Relaxed structures: amorphous As24Ge21.5S54.5

A learned potential made each cell by melting and quenching, and set its density. DFT then relaxed only the atoms.

A cell of the glass (As20Ge18S45), relaxed in r2SCAN-D3:
83
Lattice="13.259 0 0 0 13.259 0 0 0 13.259" pbc="T T T"
Ge 1.252 0.059 0.437
S 5.517 10.361 0.541
S 2.267 1.965 1.038
As 6.593 4.036 1.128
As 10.181 4.585 1.116
As 10.025 7.074 1.055
As 9.268 10.376 1.328
S 8.489 12.498 1.31
S 5.074 0.306 1.418
Ge 2.385 5.389 1.671
S 13.248 5.944 1.67
Ge 6.436 11.873 1.941
S 0.664 12.048 2.143
As 6.541 6.309 2.225
S 7.68 2.69 2.568
S 3.041 7.385 2.646
S 8.608 7.095 2.82
S 10.98 10.471 2.817
As 2.25 2.102 3.272
S 0.072 2.719 3.537
S 10.807 0.458 3.771
Ge 1.852 12.958 3.787
S 6.687 11.101 4.017
S 3.38 11.394 4.116
S 6.001 5.476 4.238
S 0.739 9.273 4.209
Ge 7.376 3.729 4.502
As 10.052 11.671 4.47
S 5.174 1.179 4.707
As 2.248 7.636 4.728
Ge 12.457 1.241 4.978
As 12.021 8.582 5.033
S 9.443 4.301 5.149
As 0.489 5.865 5.178
Ge 5.128 12.248 5.181
S 0.679 13.023 5.69
S 8.344 0.934 6.248
As 6.449 2.198 6.288
S 1.927 4.444 6.255
As 11.477 10.631 6.324
Ge 9.698 2.682 6.632
S 9.463 9.667 6.846
S 11.829 2.184 6.918
As 13.031 7.417 7.016
S 6.195 9.746 7.309
S 11.089 6.322 7.489
As 5.326 11.874 7.686
Ge 3.871 8.948 8.033
S 3.262 11.27 8.124
As 1.066 4.601 8.308
Ge 9.958 8.049 8.3
S 8.929 3.585 8.514
S 3.87 1.672 8.815
S 7.996 7.171 8.925
S 2.84 5.791 9.136
Ge 1.85 2.467 9.34
S 0.697 0.561 9.422
Ge 6.812 9.003 9.416
S 10.39 0.178 9.887
S 11.204 8.848 9.978
Ge 9.62 2.272 10.197
S 4.844 8.593 10.219
As 6.268 3.095 10.408
S 7.999 10.488 10.551
S 11.631 3.183 10.7
Ge 12.265 1.036 10.755
As 4.52 1.471 11.012
S 5.717 12.828 11.087
Ge 3.147 5.048 11.205
S 1.85 3.249 11.453
S 5.358 4.885 11.545
Ge 9.626 9.252 11.484
S 12.322 6.249 11.798
As 7.986 2.179 12.013
S 2.482 12.17 12.219
S 8.607 7.586 12.57
As 8.397 4.5 12.696
S 2.76 6.565 12.799
S 12.443 0.338 12.862
S 10.745 10.543 12.875
Ge 4.596 12.201 12.947
As 12.405 4.514 13.232
Ge 0.369 7.574 13.182

A cell of the glass (As20Ge17S44), relaxed in r2SCAN-D3:
81
Lattice="13.152 0 0 0 13.152 0 0 0 13.152" pbc="T T T"
As 2.105 0.847 0.379
S 6.567 9.32 0.385
S 12.664 10.561 0.424
S 3.591 7.51 0.506
Ge 9.007 4.166 0.609
Ge 5.55 3.262 0.717
As 12.193 2.978 0.897
S 8.876 6.384 0.979
Ge 3.534 5.408 1.127
As 8.819 11.58 1.196
S 5.655 1.102 1.283
As 10.529 1.273 1.711
S 1.475 5.091 2.016
S 1.268 12.653 2.032
S 5.321 4.799 2.34
S 9.194 2.972 2.464
S 10.369 8.92 2.549
As 2.142 1.478 2.728
As 4.135 11.483 2.754
Ge 9.329 7.052 3.053
As 4.517 0.802 3.252
S 2.321 8.719 3.698
S 6.06 10.759 3.843
Ge 1.717 5.129 4.207
As 9.725 10.432 4.152
S 10.465 5.711 4.44
S 7.545 7.361 4.414
As 12.178 10.987 4.413
As 4.241 7.707 4.696
As 2.757 10.784 4.776
S 3.598 4.019 4.929
S 12.24 13.145 4.898
As 1.097 7.311 5.202
S 0.269 3.844 5.397
As 4.995 9.913 5.621
S 7.429 3.924 5.702
Ge 8.593 5.812 5.652
Ge 2.136 2.897 6.117
S 9.941 9.167 6.12
S 2.208 0.679 6.239
S 9.186 0.721 6.22
As 2.996 6.909 6.747
As 11.99 9.865 6.696
Ge 11.228 0.169 6.879
S 5.725 1.529 6.925
Ge 7.556 4.218 7.909
S 8.737 6.126 7.857
Ge 7.709 0.75 8.026
S 2.641 8.729 8.033
S 12.347 1.793 8.112
S 11.629 11.549 8.145
Ge 1.286 1.047 8.273
S 2.465 3.103 8.419
S 12.571 6.807 8.431
S 4.75 11.552 8.404
Ge 7.106 11.351 8.483
Ge 4.823 2.557 8.638
S 5.515 4.646 8.809
S 8.458 2.625 9.145
Ge 1.133 7.854 9.45
As 12.904 5.073 9.899
S 1.705 12.854 9.932
Ge 3.978 12.624 10.128
S 4.934 1.471 10.558
S 5.29 8.32 10.646
S 0.679 9.636 10.619
S 1.682 6.053 10.653
S 7.542 11.411 10.755
S 11.381 5.627 11.504
S 10.488 9.09 11.608
Ge 5.915 10.238 11.618
S 10.61 12.869 11.599
S 4.103 11.531 12.046
As 10.762 3.519 12.126
As 12.589 8.69 12.335
S 7.214 3.685 12.485
S 0.345 1.849 12.587
S 3.726 3.853 12.692
As 5.685 7.384 12.673
Ge 10.548 10.989 12.825
As 9.025 0.509 13.027

A cell of the glass (As18Ge17S43), relaxed in r2SCAN-D3:
78
Lattice="12.9901 0 0 0 12.9901 0 0 0 12.9901" pbc="T T T"
As 11.485 8.149 0.157
S 9.787 6.775 0.289
S 7.77 3.94 0.597
S 3.832 1.745 0.745
Ge 9.716 2.91 1.038
S 4.226 5.233 0.982
S 2.003 8.774 1.347
As 1.829 0.852 1.471
As 8.123 7.856 1.469
S 2.969 11.842 1.525
S 9.414 0.781 1.696
As 0.558 7.122 1.653
S 12.354 11.325 2.21
S 9.272 9.644 2.345
S 10.926 4.06 2.509
Ge 1.426 10.546 2.58
As 3.546 4.42 2.952
S 8.291 6.342 3.214
S 5.204 8.214 3.341
As 1.247 5.437 3.502
S 1.758 1.188 3.674
Ge 10.141 0.658 3.815
Ge 4.21 6.414 4.23
Ge 3.354 12.422 4.23
As 12.095 12.131 4.316
Ge 10.441 3.012 4.433
Ge 9.835 8.97 4.417
As 11.338 7.005 4.506
Ge 6.905 7.419 4.578
S 5.386 1.95 4.725
S 1.923 10.549 4.689
S 2.15 6.809 5.016
S 8.392 3.674 5.094
S 8.536 12.94 5.22
S 11.079 10.503 5.469
Ge 7.408 1.788 5.696
S 5.739 6.006 5.823
S 8.031 8.891 5.78
S 11.875 3.807 5.933
As 10.593 5.684 6.425
S 12.162 7.267 6.588
Ge 4.65 1.829 6.82
S 3.407 12.948 6.986
S 3.53 3.709 7.113
S 4.417 9.228 7.489
S 6.642 1.674 7.816
S 0.356 11.687 8.115
S 9.814 11.718 8.327
As 2.522 9.034 8.706
Ge 1.989 0.055 8.783
S 10.027 2.193 8.888
S 0.954 2.021 9.144
Ge 2.471 3.619 9.08
S 1.395 5.568 9.058
As 5.601 10.237 9.174
As 3.295 6.782 9.501
As 10.469 10.005 9.556
Ge 10.152 0.239 9.908
S 9.3 5.483 9.86
As 6.997 5.11 10.003
Ge 7.321 8.477 10.023
As 12.746 10.928 10.203
S 4.139 3.508 10.582
Ge 9.464 3.428 10.661
As 3.637 10.177 10.658
S 2.977 12.418 10.657
S 12.051 12.852 11.09
S 6.343 6.761 11.333
S 12.342 7.019 11.359
S 8.568 12.779 11.377
As 7.222 3.069 11.577
S 3.101 6.97 11.764
As 9.532 10.774 11.882
S 7.601 9.673 12.04
S 11.005 2.998 12.213
Ge 1.143 6.194 12.427
S 1.101 3.943 12.577
Ge 3.298 3.618 12.684

A cell of the glass (As20Ge18S45), relaxed in r2SCAN-D3:
83
Lattice="13.259 0 0 0 13.259 0 0 0 13.259" pbc="T T T"
Ge 2.155 6.267 0.015
S 7.763 1.029 0.092
S 4.37 6.673 0.084
S 7.922 10.572 0.191
S 11.366 8.977 0.353
Ge 10.157 10.884 0.44
S 11.152 2.005 0.588
S 4.818 2.447 0.694
Ge 2.766 2.985 1.281
As 2.254 9.283 1.345
S 1.414 1.249 1.578
As 0.269 10.885 1.766
S 1.423 7.302 1.863
Ge 10.1 4.817 2.238
As 10.065 1.008 2.274
S 8.512 8.16 2.387
As 2.844 13.015 2.501
As 11.86 9.255 2.581
S 10.714 11.264 2.61
As 8.574 2.968 2.861
S 6.196 5.302 3.067
S 2.743 4.101 3.211
S 12.126 4.485 3.192
S 5.186 9.401 3.246
S 1.098 11.978 3.579
As 9.527 6.679 3.814
S 11.606 0.956 3.946
Ge 6.124 11.474 3.948
Ge 6.98 8.423 3.988
Ge 4.759 3.991 4.147
S 5.568 1.918 4.321
Ge 3.746 0.639 4.688
Ge 11.368 3.008 4.684
As 7.32 6.134 4.878
S 9.165 3.272 5.014
S 2.355 8.915 5.236
S 7.67 10.136 5.434
S 12.471 10.297 5.634
S 4.514 12.027 5.581
S 0.902 5.877 5.752
Ge 1.485 10.964 5.895
S 2.164 1.571 5.954
S 4.235 4.814 6.158
S 12.392 3.16 6.648
As 12.301 5.401 6.908
As 1.586 7.702 6.926
S 8.865 7.815 7.151
S 5.284 8.062 7.217
As 6.063 4.187 7.341
As 12.577 8.863 7.306
As 7.182 9.29 7.558
As 2.306 0.388 7.895
S 0.042 0.352 8.202
S 10.61 11.617 8.549
Ge 5.706 6.333 8.62
S 0.71 9.978 8.799
S 9.651 4.809 9.042
S 13.256 5.361 9.008
Ge 4.555 3.469 9.211
Ge 8.994 6.923 9.188
As 2.29 2.453 9.313
Ge 12.708 11.751 9.271
S 3.947 5.605 9.775
Ge 11.41 5.625 10.205
S 7.065 7.17 10.227
S 7.761 12.3 10.182
S 10.694 7.76 10.333
As 9.526 10.889 10.399
S 5.954 2.343 10.57
S 2.465 1.287 11.242
S 12.821 11.863 11.51
S 1.313 7.403 11.563
As 10.717 12.515 11.93
Ge 4.576 1.338 11.98
Ge 9.47 2.229 12.135
As 2.153 9.369 12.074
S 11.663 4.772 12.223
Ge 7.23 12.429 12.349
S 4.981 12.405 12.357
S 8.215 4.15 12.85
S 1.585 4.159 13.039
As 9.768 5.686 13.169
As 4.355 8.843 13.16

A cell of the glass (As20Ge17S44), relaxed in r2SCAN-D3:
81
Lattice="13.152 0 0 0 13.152 0 0 0 13.152" pbc="T T T"
S 7.936 11.11 0.235
S 10.124 0.938 0.716
As 1.832 12.144 0.911
S 4.743 4.951 1.027
S 2.755 8.36 1.118
S 12.51 7.29 1.392
As 3.107 3.454 1.659
S 6.957 2.593 1.776
Ge 9.091 11.039 2.099
Ge 2.808 10.321 2.225
As 4.325 1.297 2.3
Ge 8.618 1.419 2.339
S 9.449 5.315 2.299
S 6.242 7.595 2.357
S 2.123 0.565 2.465
S 11.159 11.737 2.507
Ge 1.178 7.887 2.6
Ge 11.503 5.909 2.829
As 5.112 5.816 3.045
S 9.135 9.033 3.05
S 4.833 10.931 2.973
S 12.686 4.041 3.215
S 7.83 12.465 3.371
S 1.155 9.82 3.707
S 2.068 6.391 4
Ge 5.767 9.139 3.953
S 9.793 2.175 4.061
As 6.669 4.232 4.26
As 9.173 4.315 4.336
As 11.099 11.005 4.641
Ge 0.288 5.379 4.815
S 11.745 6.843 4.871
As 8.029 9.407 4.982
As 8.714 11.779 5.359
S 12.273 12.812 5.36
As 4.632 2.548 5.49
S 4.401 8.652 5.587
S 6.895 6.016 5.785
S 5.576 0.758 5.998
As 4.765 6.47 6.348
S 0.962 4.263 6.597
Ge 0.249 11.842 7.024
As 2.705 11.944 7.08
S 12.473 9.752 7.166
S 4.436 3.649 7.425
S 1.947 7.657 7.844
S 11.771 6.383 8.21
Ge 0.716 5.702 8.285
As 2.608 0.949 8.469
S 5.464 6.998 8.473
Ge 6.021 2.443 8.679
S 8.953 4.718 8.869
Ge 0.553 9.27 8.937
S 12.661 12.839 8.903
S 9.531 1.122 9.259
S 9.385 8.868 9.269
Ge 2.303 10.936 9.303
As 9.759 11.119 9.426
Ge 3.607 7.658 9.451
S 4.493 0.834 9.617
S 7.55 11.649 9.794
Ge 9.998 3.144 10.069
S 12.228 3.099 10.11
As 1.775 4.691 10.286
S 3.931 9.719 10.262
As 1.3 12.978 10.271
Ge 11.586 6.691 10.435
As 7.759 0.583 10.579
S 5.696 3.961 10.615
Ge 7.672 4.821 10.731
S 12.924 8.503 10.844
S 2.824 6.475 11.167
As 9.588 7.978 11.332
S 10.781 11.504 11.436
As 12.766 4.755 11.568
S 7.646 6.875 11.623
S 9.076 3.577 12.021
Ge 9.154 12.727 12.37
S 2.777 2.647 12.722
S 3.633 12.325 12.689
As 4.534 1.203 12.948

A cell of the glass (As18Ge17S43), relaxed in r2SCAN-D3:
78
Lattice="12.9901 0 0 0 12.9901 0 0 0 12.9901" pbc="T T T"
S 10.145 1.412 0.547
Ge 4.279 7.46 0.594
Ge 12.284 2.017 0.719
S 0.532 0.189 0.778
As 2.682 1.002 0.807
S 6.733 12.248 1.504
S 4.724 3.766 1.914
S 8.254 8.977 2.155
S 4.598 9.467 2.274
As 2.804 2.712 2.626
S 12.593 3.117 2.624
Ge 6.693 10.401 2.726
S 3.335 0.556 2.91
As 12.573 6.126 2.859
S 12.325 8.329 2.887
As 10.495 3.418 3.455
S 3.08 6.623 3.556
Ge 5.782 3.696 3.864
S 7.127 5.473 3.984
S 6.769 1.697 4.07
Ge 3.611 8.677 4.2
S 10.97 5.454 4.351
As 12.451 0.523 4.468
S 2.029 10.222 4.499
As 1.275 5.736 4.677
Ge 0.17 8.986 4.825
S 6.835 11.147 4.792
S 1.108 1.777 5.483
As 10.678 1.93 5.505
S 8.483 7.975 5.631
S 4.475 3.586 5.652
S 11.554 10.248 5.655
Ge 5.577 1.632 5.968
Ge 7.593 5.974 6.13
S 4.773 8.395 6.101
S 0.664 7.265 6.156
Ge 6.809 9.351 6.156
As 12.88 11.958 6.319
As 12.577 2.971 6.715
As 4.069 0.009 7.047
S 9.078 4.77 7.287
S 7.19 1.48 7.503
S 6.144 6.061 7.814
S 11.346 12.593 7.854
As 2.772 1.92 7.952
As 7.181 10.581 8.332
S 9.316 9.934 8.546
As 12.106 1.511 8.675
As 5.661 0.586 8.963
As 7.904 5.422 9.148
S 1.532 11.673 9.1
S 12.448 8.881 9.38
S 4.405 2.402 9.512
As 1.331 0.841 9.663
S 12.227 5.448 9.679
S 6.237 9.132 9.796
S 2.634 7.15 9.996
As 4.36 10.378 9.978
As 7.323 3.067 10.052
S 9.591 2.781 10.164
Ge 0.47 7.176 10.391
Ge 0.259 10.565 10.583
Ge 9.661 10.567 10.7
S 8.229 12.2 11.213
S 11.494 11.728 11.303
Ge 3.278 8.768 11.523
S 4.712 11.708 11.838
Ge 12.077 5.075 11.883
S 9.538 8.663 11.862
S 0.152 3.13 11.992
Ge 9.324 3.111 12.34
S 1.457 9.896 12.321
S 7.137 3.283 12.369
Ge 6.742 11.181 12.523
S 0.11 6.908 12.589
S 6.396 7.099 12.726
S 10.155 5.081 12.979
Ge 7.623 8.908 12.974
